Relaxed structures from a DFT study of interstitial H in amorphous In-Ga-Zn oxide (In:Ga:Zn = 4:2:3)

They can include metastable forms and reference structures, such as a clean host or a free molecule. Learned potentials proposed many of the starting structures, and made any amorphous part.

A periodic cell (Ga16HIn32O96Zn24, charge +1), relaxed in r2SCAN:
169
Lattice="12.9054 0 0 0 12.9054 0 0 0 12.9054" pbc="T T T"
Zn 9.202 3.892 0.004
O 11.162 4.118 0.076
Ga 11.373 5.951 0.072
O 11.146 8.903 0.07
O 11.778 11.975 0.082
H 8.562 1.535 0.31
O 0.232 6.57 0.441
O 8.584 10.512 0.37
O 2.545 4.29 0.616
In 9.01 8.346 0.737
In 6.353 10.44 0.739
O 6.956 1.091 0.781
In 0.284 8.728 0.753
In 11.239 0.954 0.862
O 5.142 6.259 0.923
O 0.523 1.287 1.077
Zn 6.29 2.957 1.132
O 9.937 6.486 1.112
O 6.944 8.415 1.132
Ga 3.16 0.004 1.329
O 3.478 1.826 1.292
O 2.336 8.959 1.292
In 10.675 10.682 1.323
O 4.665 11.831 1.417
Zn 1.618 2.869 1.494
O 8.012 3.825 1.523
Zn 3.895 5.02 1.888
Zn 7.991 0.011 2.007
O 9.9 12.509 2.022
O 12.62 10.195 2.139
In 6.289 6.999 2.492
O 5.25 3.778 2.591
Zn 0.828 6.103 2.585
O 9.659 9.202 2.616
O 6.98 11.308 2.685
O 12.034 5.338 2.762
O 2.717 6.189 2.893
O 11.475 1.714 2.968
Zn 4.22 2.13 3.127
Ga 8.474 3.181 3.117
Zn 2.486 8.326 3.055
O 2.458 12.847 3.062
In 10.139 6.192 3.208
Ga 5.298 12.004 3.162
In 0.584 0.887 3.3
O 1.137 3.023 3.381
O 8.101 6.527 3.444
O 8.511 1.342 3.481
O 0.559 7.872 3.535
O 5.54 0.799 3.768
In 11.956 3.585 3.835
In 8.139 9.868 3.823
Ga 12.88 10.395 3.899
In 10.27 0.184 4.012
O 9.849 4.109 3.956
O 6.322 8.678 3.971
O 12.25 12.162 4.088
O 4.175 11.052 4.212
O 5.434 6.013 4.362
O 7.267 3.389 4.584
Ga 5.498 4.137 4.661
Zn 3.47 6.348 4.743
Zn 7.021 1.383 4.787
O 3.9 3.133 4.765
Ga 2.768 12.224 4.846
O 3.222 8.307 4.851
O 9.08 11.481 4.925
Ga 12.479 7.72 5.069
O 11.813 9.458 5.078
O 11.009 6.616 5.172
In 7.215 7.12 5.249
O 1.396 10.84 5.174
O 1.368 0.874 5.33
In 4.946 9.462 5.343
In 1.952 3.369 5.468
O 12.787 3.69 5.743
Zn 8.841 4.059 5.692
O 8.528 8.771 5.76
O 10.922 0.715 5.915
O 2.482 5.399 6.056
In 10.163 10.094 6.248
In 12.718 12.479 6.219
O 6.37 10.821 6.347
O 8.308 5.74 6.436
O 3.639 12.779 6.365
In 2.104 9.3 6.516
Zn 7.857 12.065 6.477
O 7.936 1.14 6.626
O 5.809 4.106 6.611
O 0.659 7.724 6.636
O 9.988 3.227 6.964
In 9.979 6.771 7.027
O 6.225 7.65 7.044
Ga 9.81 1.428 7.146
O 3.955 9.84 7.136
Zn 2.437 1.024 7.332
Ga 1.685 6.291 7.441
Zn 4.764 11.611 7.361
Zn 6.944 2.618 7.537
O 11.588 11.118 7.452
O 2.534 2.988 7.618
In 11.91 3.832 7.589
O 10.55 8.54 7.686
In 7.285 9.393 7.666
Zn 4.33 3.64 7.842
O 8.773 10.912 7.787
In 6.668 5.693 7.937
O 0.795 0.022 7.954
O 0.585 5.159 8.398
O 10.866 5.523 8.519
In 12.255 9.299 8.492
O 1.333 9.916 8.465
O 2.789 7.133 8.657
O 10.419 0.768 8.75
O 5.469 2.2 8.779
O 7.773 3.942 8.777
Zn 10.243 11.582 8.961
O 12.625 2.632 9.13
O 8.139 6.775 9.129
O 5.457 11.993 9.103
O 2.988 0.646 9.229
O 5.187 4.913 9.184
Zn 12.406 0.726 9.277
In 1.974 11.76 9.389
Ga 4.755 0.696 9.591
In 1.617 3.299 9.586
Ga 12.303 5.998 9.745
O 0.023 7.707 9.783
O 6.877 9.486 9.781
In 9.242 5.099 9.947
Zn 3.914 6.096 9.968
In 2 8.542 10.091
O 11.165 10.028 10.149
In 6.48 3.392 10.385
O 3.222 10.361 10.432
O 10.203 3.322 10.462
Ga 7.318 7.773 10.463
Zn 5.218 10.577 10.477
O 0.401 12.437 10.618
In 9.56 1.313 10.701
O 2.967 4.421 10.714
O 9.495 12.152 10.672
O 7.477 1.56 10.809
O 0.143 4.697 10.966
O 10.886 6.367 11.134
O 5.853 6.937 11.145
Zn 10.78 8.357 11.086
In 8.347 10.606 11.193
O 4.788 1.093 11.42
Ga 11.813 3.332 11.38
O 1.736 2.117 11.461
O 2.959 7.172 11.487
O 8.739 8.445 11.455
Zn 12.29 10.93 11.473
O 7.95 4.75 11.62
O 11.899 1.532 11.729
O 0.944 9.602 11.805
O 6.516 11.61 11.799
Ga 6.462 0.55 11.996
Ga 0.807 0.636 12.136
In 1.734 5.582 12.12
In 3.59 2.775 12.163
O 5.516 3.651 12.305
Zn 6.319 5.489 12.418
Zn 4.61 7.702 12.537
O 4.802 9.597 12.462
In 2.819 10.316 12.62
O 2.199 12.307 12.817
O 9.456 1.804 12.89

A periodic cell (Ga16HIn32O96Zn24, charge +1), relaxed in HSE06:
169
Lattice="12.9054 0 0 0 12.9054 0 0 0 12.9054" pbc="T T T"
Zn 9.195 3.868 0
O 11.143 4.15 0.068
Ga 11.358 5.978 0.061
O 11.134 8.92 0.068
O 11.745 11.971 0.074
H 8.584 1.516 0.292
O 0.221 6.581 0.435
O 8.558 10.531 0.369
O 2.539 4.294 0.611
In 9.002 8.373 0.749
In 0.268 8.741 0.743
In 6.335 10.445 0.748
O 6.976 1.09 0.771
In 11.258 0.942 0.86
O 5.169 6.274 0.946
O 0.533 1.277 1.082
Zn 6.299 2.958 1.132
O 9.954 6.53 1.131
O 6.948 8.436 1.159
Ga 3.158 0.008 1.333
O 3.478 1.829 1.291
O 2.304 8.978 1.285
In 10.665 10.693 1.323
O 4.675 11.857 1.425
Zn 1.636 2.859 1.513
O 8.028 3.803 1.533
Zn 3.904 5.034 1.882
Zn 8.001 0.004 2.006
O 9.915 12.521 2.027
O 12.597 10.188 2.138
In 6.313 7.011 2.507
O 5.252 3.775 2.593
Zn 0.815 6.113 2.573
O 9.636 9.25 2.603
O 6.971 11.312 2.692
O 12.036 5.313 2.78
O 2.712 6.187 2.893
O 11.493 1.708 2.971
Zn 2.468 8.317 3.042
Zn 4.228 2.137 3.141
Ga 8.486 3.17 3.127
O 2.458 12.859 3.064
In 10.143 6.161 3.208
Ga 5.299 12.026 3.164
In 0.588 0.882 3.313
O 1.148 3.006 3.401
O 8.523 1.337 3.488
O 8.117 6.541 3.457
O 0.547 7.866 3.529
O 5.544 0.808 3.785
In 11.971 3.57 3.843
In 8.132 9.88 3.826
Ga 12.864 10.396 3.894
In 10.277 0.18 4.012
O 9.861 4.094 3.958
O 6.328 8.676 3.989
O 12.249 12.16 4.092
O 4.174 11.072 4.204
O 5.455 6.016 4.366
O 7.278 3.392 4.586
Ga 5.511 4.146 4.665
Zn 3.479 6.364 4.736
Zn 7.037 1.392 4.79
O 3.9 3.165 4.769
O 3.232 8.319 4.831
Ga 2.748 12.219 4.847
O 9.087 11.478 4.924
Ga 12.478 7.724 5.063
O 11.802 9.452 5.063
O 11.014 6.614 5.166
O 1.395 10.814 5.151
O 1.351 0.827 5.332
In 7.232 7.128 5.261
In 4.936 9.488 5.312
In 1.967 3.414 5.478
O 12.803 3.686 5.745
Zn 8.856 4.066 5.695
O 8.519 8.79 5.745
O 10.916 0.704 5.913
O 2.49 5.42 6.063
In 10.16 10.074 6.239
In 12.702 12.473 6.221
O 8.331 5.749 6.444
O 6.364 10.815 6.352
O 3.621 12.761 6.364
In 2.106 9.302 6.499
Zn 7.87 12.045 6.477
O 7.943 1.13 6.636
O 5.829 4.098 6.616
O 0.679 7.727 6.611
O 10.011 3.219 6.957
In 10.012 6.748 7.025
Ga 9.817 1.425 7.146
O 6.271 7.626 7.068
O 3.955 9.82 7.106
Zn 2.417 1.011 7.327
Ga 1.681 6.304 7.444
O 11.579 11.102 7.431
Zn 4.751 11.598 7.359
Zn 6.939 2.599 7.555
O 2.54 2.985 7.619
In 11.923 3.831 7.584
O 10.581 8.517 7.655
In 7.267 9.394 7.662
Zn 4.345 3.637 7.845
O 8.772 10.878 7.777
In 6.689 5.678 7.946
O 0.778 0.001 7.954
O 0.577 5.169 8.391
O 10.866 5.506 8.524
In 12.254 9.307 8.489
O 1.331 9.91 8.454
O 2.782 7.133 8.665
O 10.418 0.763 8.753
O 5.464 2.195 8.795
O 7.776 3.928 8.784
Zn 10.226 11.566 8.951
O 12.645 2.637 9.106
O 5.436 11.991 9.106
O 2.983 0.608 9.214
O 5.202 4.916 9.189
O 8.139 6.745 9.165
Zn 12.413 0.737 9.279
In 1.955 11.747 9.389
Ga 4.74 0.691 9.596
In 1.616 3.307 9.582
Ga 12.298 6.003 9.743
O 0.027 7.707 9.754
O 6.875 9.481 9.774
In 9.242 5.076 9.951
Zn 3.903 6.087 9.96
In 1.991 8.535 10.087
O 11.174 10.037 10.134
In 6.481 3.387 10.387
O 3.2 10.348 10.433
O 10.207 3.305 10.466
Ga 7.321 7.777 10.464
Zn 5.202 10.577 10.476
O 9.449 12.15 10.644
O 0.41 12.447 10.628
In 9.542 1.303 10.688
O 2.95 4.424 10.71
O 7.473 1.561 10.815
O 0.134 4.702 10.967
O 10.885 6.385 11.127
Zn 10.753 8.38 11.089
O 5.863 6.95 11.163
In 8.316 10.618 11.207
O 4.79 1.108 11.417
O 1.769 2.116 11.444
Ga 11.803 3.343 11.399
O 2.943 7.166 11.491
O 8.722 8.47 11.466
Zn 12.294 10.938 11.472
O 7.95 4.73 11.615
O 11.935 1.554 11.749
O 0.934 9.596 11.799
O 6.494 11.611 11.807
Ga 6.454 0.551 11.998
Ga 0.832 0.655 12.133
In 1.725 5.58 12.12
In 3.594 2.786 12.167
O 5.514 3.653 12.298
Zn 6.317 5.492 12.411
Zn 4.606 7.702 12.536
O 4.778 9.605 12.488
In 2.797 10.311 12.613
O 2.204 12.3 12.825
O 9.476 1.78 12.874

A periodic cell (Ga16HIn32O96Zn24, charge -1), relaxed in r2SCAN:
169
Lattice="12.9054 0 0 0 12.9054 0 0 0 12.9054" pbc="T T T"
O 2.14 12.287 0.008
O 9.49 1.624 0.091
O 11.158 4.061 0.102
Ga 11.372 5.893 0.12
O 11.18 8.905 0.109
O 11.733 11.96 0.065
O 8.623 10.47 0.341
O 0.234 6.573 0.456
O 2.532 4.29 0.63
In 9.03 8.323 0.719
In 6.401 10.416 0.731
In 0.286 8.75 0.848
O 6.625 1.009 0.871
In 11.309 0.958 0.895
O 5.153 6.228 0.924
O 0.523 1.285 1.146
Zn 6.243 2.915 1.14
O 9.947 6.489 1.126
O 6.965 8.358 1.087
O 3.391 1.821 1.319
In 10.649 10.691 1.345
Ga 3.078 0.008 1.427
O 7.946 3.873 1.449
O 2.327 8.992 1.373
O 4.499 11.734 1.387
Zn 8.368 0.575 1.486
Zn 1.579 2.892 1.52
Zn 3.889 5.02 1.898
O 9.964 12.52 2.093
O 12.592 10.265 2.214
In 6.295 6.986 2.487
O 5.217 3.766 2.591
Zn 0.832 6.075 2.585
O 9.649 9.15 2.624
O 6.952 11.209 2.617
O 12.008 5.365 2.716
O 2.717 6.183 2.91
Ga 5.344 11.97 3.036
O 11.469 1.745 3.095
Zn 4.126 2.173 3.143
Ga 8.438 3.345 3.082
Zn 2.473 8.331 3.122
In 10.144 6.273 3.223
O 2.369 12.861 3.185
O 8.507 1.484 3.304
O 1.114 3.11 3.393
O 8.089 6.475 3.431
In 0.551 0.98 3.477
O 0.545 7.833 3.52
O 5.351 0.759 3.663
In 8.115 9.884 3.793
In 11.919 3.659 3.861
O 9.828 4.186 3.973
O 6.34 8.625 3.973
Ga 12.84 10.513 3.973
In 10.136 0.267 4.085
O 4.283 10.928 4.12
O 12.21 12.254 4.287
O 5.426 6.01 4.361
Zn 6.905 1.389 4.506
O 7.248 3.458 4.537
Ga 5.479 4.14 4.689
O 3.848 3.187 4.776
Zn 3.475 6.318 4.758
Ga 2.894 11.972 4.752
O 3.227 8.272 4.903
O 9.062 11.445 4.897
Ga 12.479 7.742 5.064
O 11.817 9.476 5.096
O 1.471 10.753 5.084
O 10.987 6.674 5.177
In 7.24 7.087 5.243
In 4.982 9.384 5.383
In 1.891 3.416 5.52
O 1.059 1.278 5.55
Zn 8.821 3.969 5.728
O 12.76 4.017 5.729
O 8.537 8.744 5.775
O 10.582 0.655 6.104
O 2.517 5.419 6.122
In 10.149 10.11 6.244
O 7.509 1.076 6.263
O 6.358 10.783 6.337
O 3.534 12.734 6.266
O 8.326 5.708 6.429
Zn 7.825 12.118 6.449
In 12.501 12.718 6.382
In 2.091 9.293 6.539
O 5.812 4.097 6.61
O 0.646 7.73 6.647
O 10.033 3.207 6.983
In 9.964 6.775 7.049
O 6.221 7.649 7.023
O 3.929 9.888 7.12
Zn 2.361 1.017 7.256
Zn 4.765 11.658 7.296
Ga 9.698 1.463 7.516
Zn 6.986 2.461 7.537
Ga 1.688 6.32 7.473
O 11.581 11.1 7.464
O 2.552 2.993 7.643
In 11.924 3.859 7.587
In 7.308 9.399 7.65
O 10.545 8.546 7.703
Zn 4.354 3.625 7.829
O 8.763 10.947 7.754
In 6.674 5.656 7.918
O 0.8 12.882 8.001
H 8.38 1.395 8.412
O 0.598 5.197 8.443
O 10.871 5.528 8.549
In 12.249 9.308 8.512
O 1.341 9.888 8.503
O 2.783 7.168 8.696
O 5.482 2.205 8.802
O 7.763 3.952 8.762
O 10.685 0.715 8.94
Zn 10.266 11.607 8.954
O 3.029 0.6 9.117
O 12.681 2.668 9.106
O 8.16 6.754 9.102
O 5.462 11.98 9.059
O 5.177 4.921 9.177
Zn 12.546 0.762 9.446
In 2.027 11.732 9.378
Ga 4.768 0.686 9.569
In 1.646 3.349 9.584
Ga 12.299 5.998 9.789
O 0.003 7.719 9.84
O 6.878 9.448 9.771
In 9.244 5.051 9.95
Zn 3.922 6.1 9.978
In 1.995 8.552 10.161
O 11.199 10.036 10.19
In 6.496 3.381 10.38
Ga 7.346 7.735 10.446
O 10.2 3.268 10.511
O 3.247 10.362 10.481
Zn 5.232 10.583 10.461
O 9.375 12.113 10.595
O 2.969 4.449 10.744
O 0.517 12.389 10.682
In 9.567 1.235 10.827
O 7.475 1.576 10.918
O 0.148 4.69 11
Zn 10.847 8.345 11.122
O 10.895 6.341 11.175
O 5.905 6.891 11.161
In 8.333 10.547 11.173
O 4.744 1.058 11.396
O 1.788 2.093 11.438
Ga 11.826 3.313 11.402
O 8.773 8.409 11.429
O 2.988 7.173 11.516
Zn 12.358 10.911 11.511
O 7.968 4.684 11.615
O 12.018 1.52 11.715
O 6.509 11.591 11.797
O 0.994 9.587 11.883
Ga 6.412 0.544 12.025
In 1.738 5.6 12.143
Ga 0.864 0.636 12.172
In 3.597 2.766 12.181
O 5.501 3.641 12.295
Zn 6.379 5.444 12.46
Zn 4.673 7.673 12.533
O 4.835 9.561 12.481
In 2.884 10.334 12.707
Zn 9.181 3.629 12.87

A periodic cell (Ga16HIn32O96Zn24, charge -1), relaxed in HSE06:
169
Lattice="12.9054 0 0 0 12.9054 0 0 0 12.9054" pbc="T T T"
O 2.146 12.283 0.009
O 9.528 1.619 0.073
O 11.143 4.096 0.092
Ga 11.361 5.923 0.103
O 11.172 8.92 0.106
O 11.705 11.95 0.055
O 8.602 10.483 0.339
O 0.226 6.583 0.452
O 2.524 4.293 0.62
In 9.027 8.346 0.731
In 6.388 10.41 0.742
In 0.269 8.768 0.837
In 11.335 0.939 0.882
O 6.649 1.021 0.861
O 5.175 6.242 0.945
O 0.531 1.278 1.141
Zn 6.248 2.927 1.138
O 9.967 6.528 1.143
O 6.973 8.367 1.109
O 3.39 1.823 1.319
In 10.635 10.702 1.344
Ga 3.072 0.012 1.429
O 2.293 9.014 1.366
O 4.506 11.766 1.394
Zn 8.397 0.608 1.48
Zn 1.592 2.884 1.534
O 7.966 3.849 1.466
Zn 3.892 5.034 1.89
O 9.99 12.538 2.095
O 12.568 10.263 2.214
In 6.317 6.991 2.501
O 5.215 3.769 2.589
Zn 0.817 6.088 2.57
O 9.631 9.201 2.609
O 6.931 11.184 2.626
O 12.007 5.339 2.736
O 2.709 6.186 2.905
Ga 5.347 11.989 3.032
O 11.492 1.741 3.111
Ga 8.444 3.33 3.1
Zn 2.454 8.32 3.108
Zn 4.144 2.178 3.151
In 10.146 6.231 3.224
O 2.361 12.867 3.186
O 8.523 1.477 3.321
O 1.124 3.096 3.406
O 8.105 6.49 3.447
In 0.557 0.983 3.5
O 0.53 7.831 3.511
O 5.366 0.766 3.673
In 8.113 9.89 3.798
In 11.934 3.645 3.874
O 9.838 4.168 3.98
O 6.346 8.618 3.988
Ga 12.829 10.514 3.968
In 10.151 0.262 4.086
O 4.284 10.945 4.109
O 12.223 12.256 4.304
O 5.441 6.01 4.366
Zn 6.919 1.39 4.522
O 7.252 3.456 4.545
Ga 5.487 4.148 4.7
Ga 2.884 11.963 4.743
O 3.852 3.204 4.781
Zn 3.474 6.322 4.751
O 3.237 8.277 4.882
O 9.073 11.445 4.894
Ga 12.475 7.748 5.056
O 11.81 9.475 5.086
O 1.478 10.726 5.054
O 10.99 6.674 5.168
In 7.252 7.095 5.258
In 4.973 9.405 5.348
In 1.901 3.416 5.532
O 1.051 1.281 5.564
Zn 8.835 3.983 5.735
O 12.769 3.997 5.735
O 8.528 8.764 5.757
O 10.585 0.66 6.104
O 2.513 5.419 6.119
In 10.146 10.097 6.237
O 7.5 1.058 6.281
O 6.349 10.771 6.34
O 3.51 12.711 6.263
O 8.346 5.721 6.439
Zn 7.83 12.099 6.443
In 12.488 12.721 6.392
In 2.094 9.29 6.518
O 5.825 4.1 6.619
O 0.667 7.729 6.616
O 10.049 3.206 6.99
In 9.995 6.756 7.044
O 6.268 7.625 7.052
O 3.929 9.862 7.09
Zn 2.347 1.004 7.259
Zn 4.749 11.64 7.297
O 11.57 11.092 7.447
Ga 9.717 1.468 7.523
Zn 6.972 2.439 7.55
Ga 1.683 6.321 7.465
In 11.934 3.862 7.587
In 7.294 9.399 7.644
O 2.561 2.99 7.655
O 10.574 8.527 7.671
O 8.761 10.917 7.745
Zn 4.366 3.627 7.841
In 6.692 5.645 7.931
O 0.781 12.868 8.005
H 8.396 1.381 8.417
O 0.589 5.206 8.436
In 12.246 9.32 8.506
O 1.338 9.882 8.484
O 10.868 5.518 8.553
O 2.772 7.163 8.695
O 5.476 2.199 8.821
O 7.761 3.938 8.769
Zn 10.249 11.595 8.95
O 10.684 0.705 8.954
O 3.029 0.552 9.102
O 12.698 2.672 9.083
O 8.162 6.725 9.14
O 5.447 11.978 9.06
O 5.192 4.926 9.188
In 2.005 11.716 9.377
Zn 12.547 0.773 9.456
Ga 4.755 0.679 9.575
In 1.641 3.361 9.58
Ga 12.293 6.007 9.785
O 0.007 7.722 9.807
O 6.88 9.446 9.765
In 9.24 5.027 9.948
Zn 3.906 6.092 9.966
In 1.986 8.543 10.15
O 11.206 10.044 10.172
In 6.501 3.37 10.383
Ga 7.352 7.74 10.448
O 10.203 3.255 10.512
O 3.229 10.345 10.477
Zn 5.219 10.583 10.457
O 9.338 12.11 10.58
O 2.95 4.454 10.739
O 0.527 12.396 10.69
In 9.547 1.227 10.817
O 7.47 1.57 10.927
O 0.138 4.699 10.998
Zn 10.82 8.369 11.122
O 10.897 6.362 11.168
O 5.914 6.911 11.178
In 8.303 10.56 11.186
O 4.742 1.068 11.394
O 1.822 2.09 11.414
Ga 11.815 3.324 11.416
O 8.76 8.433 11.441
O 2.969 7.168 11.514
Zn 12.359 10.917 11.506
O 7.967 4.666 11.61
O 12.057 1.542 11.722
O 6.486 11.587 11.809
O 0.985 9.58 11.872
Ga 6.399 0.541 12.03
In 1.727 5.599 12.141
Ga 0.893 0.654 12.164
In 3.598 2.778 12.183
O 5.496 3.645 12.285
Zn 6.372 5.45 12.443
Zn 4.663 7.673 12.533
O 4.809 9.567 12.515
In 2.86 10.328 12.695
Zn 9.182 3.622 12.871

A periodic cell (Ga16HIn32O96Zn24, charge +1), relaxed in r2SCAN:
169
Lattice="12.9054 0 0 0 12.9054 0 0 0 12.9054" pbc="T T T"
Ga 11.427 5.987 0.043
O 11.171 8.909 0.029
O 11.729 4.127 0.124
O 11.824 12.011 0.059
O 8.629 10.492 0.313
O 0.267 6.629 0.432
H 11.002 3.629 0.607
O 2.501 4.301 0.601
In 9.036 8.318 0.715
In 0.323 8.765 0.709
In 6.402 10.445 0.711
In 11.244 0.973 0.929
O 5.088 6.294 0.938
O 6.738 1.054 0.955
O 9.859 2.551 0.985
O 0.499 1.285 1.056
O 10.005 6.463 1.091
O 6.969 8.401 1.107
O 3.465 1.836 1.238
Ga 3.201 0.018 1.305
Zn 6.087 2.915 1.267
O 2.378 8.986 1.269
In 10.701 10.68 1.282
O 4.631 11.755 1.394
Zn 1.58 2.879 1.474
O 7.709 3.961 1.462
Zn 3.822 5.048 1.88
Zn 8.023 0.056 1.953
O 9.917 12.493 1.984
O 12.643 10.208 2.099
In 6.33 6.961 2.467
Ga 8.835 3.031 2.571
Zn 0.833 6.175 2.585
O 9.686 9.208 2.573
O 7.003 11.299 2.644
O 5.026 3.752 2.662
O 12.089 5.351 2.805
O 2.705 6.251 2.9
Zn 2.522 8.362 3.043
O 2.56 0.041 3.077
O 11.574 1.658 3.091
Ga 5.317 11.988 3.123
Zn 4.088 2.052 3.222
In 10.164 6.167 3.19
In 0.628 0.86 3.331
O 8.59 1.352 3.415
O 1.189 3.009 3.386
O 8.159 6.619 3.423
O 0.572 7.968 3.564
O 5.503 0.767 3.77
In 11.994 3.575 3.85
O 9.87 4.064 3.756
In 8.151 9.832 3.784
Ga 12.897 10.316 3.876
In 10.293 0.133 4.004
O 6.333 8.664 3.953
O 12.28 12.096 4.075
O 4.188 11.042 4.191
O 5.457 5.995 4.34
O 7.227 3.388 4.487
Zn 7.05 1.476 4.608
Ga 5.502 4.096 4.63
Zn 3.514 6.363 4.733
O 3.246 8.312 4.844
O 3.924 3.039 4.907
O 9.084 11.444 4.891
Ga 2.802 12.206 4.855
Ga 12.482 7.709 5.089
O 11.805 9.442 5.085
O 11.039 6.57 5.179
In 7.215 7.095 5.234
O 1.42 10.811 5.158
O 1.404 0.809 5.342
In 4.969 9.461 5.325
Zn 8.79 4.017 5.444
In 1.98 3.394 5.477
O 12.822 3.633 5.761
O 8.541 8.74 5.759
O 10.936 0.635 5.915
O 2.506 5.415 6.041
In 10.16 10.078 6.237
In 12.747 12.428 6.202
O 6.387 10.803 6.337
O 8.323 5.68 6.373
Zn 7.854 12.073 6.425
O 3.641 12.719 6.406
In 2.132 9.295 6.509
O 7.962 1.135 6.569
O 5.821 4.105 6.614
O 0.676 7.729 6.642
O 10 3.251 6.789
Ga 9.803 1.456 7.049
In 9.95 6.747 7.002
O 6.246 7.624 7.039
O 3.989 9.798 7.14
Zn 2.466 1.018 7.325
Ga 1.704 6.298 7.427
Zn 4.795 11.566 7.375
Zn 6.987 2.631 7.457
O 11.597 11.106 7.453
O 2.538 2.98 7.648
In 11.871 3.846 7.555
In 7.304 9.373 7.648
O 10.566 8.505 7.671
Zn 4.357 3.607 7.818
O 8.779 10.914 7.753
O 0.796 0.057 7.949
In 6.698 5.652 7.906
O 0.567 5.158 8.337
O 10.844 5.499 8.531
In 12.255 9.298 8.483
O 1.337 9.931 8.457
O 10.437 0.848 8.687
O 2.79 7.12 8.669
O 5.562 2.16 8.778
O 7.81 3.892 8.783
Zn 10.244 11.602 8.905
O 8.134 6.773 9.103
O 5.506 11.975 9.104
O 3.016 0.642 9.242
Zn 12.424 0.757 9.236
O 5.193 4.894 9.165
O 12.519 2.712 9.251
In 1.973 11.772 9.388
Ga 4.79 0.671 9.575
In 1.602 3.357 9.555
Ga 12.303 6.015 9.705
O 0.017 7.723 9.78
O 6.903 9.484 9.773
In 9.22 5.119 9.968
Zn 3.961 6.114 9.977
In 2.014 8.557 10.078
O 11.136 10.042 10.135
In 6.42 3.417 10.369
O 3.237 10.383 10.418
Ga 7.298 7.751 10.454
Zn 5.249 10.583 10.485
In 9.678 1.324 10.623
O 9.435 12.195 10.576
O 0.381 12.464 10.601
O 2.974 4.42 10.704
O 10.121 3.409 10.771
O 0.182 4.75 10.9
O 10.899 6.351 11.136
O 5.805 6.943 11.118
Zn 10.772 8.353 11.062
In 8.362 10.598 11.149
O 7.734 1.837 11.3
Ga 11.92 3.293 11.267
O 4.9 1.163 11.367
O 8.739 8.408 11.434
Zn 12.284 10.929 11.446
O 1.62 2.132 11.451
O 7.802 4.813 11.52
O 2.96 7.196 11.483
O 11.688 1.499 11.702
O 0.971 9.645 11.774
O 6.579 11.686 11.803
Ga 6.513 0.618 12.11
In 3.539 2.768 12.134
In 1.74 5.606 12.106
Ga 0.784 0.579 12.164
O 5.449 3.652 12.313
O 4.863 9.623 12.397
Zn 6.23 5.478 12.457
Zn 4.608 7.732 12.535
In 2.871 10.338 12.607
Zn 8.582 3.416 12.651
O 2.217 12.319 12.803
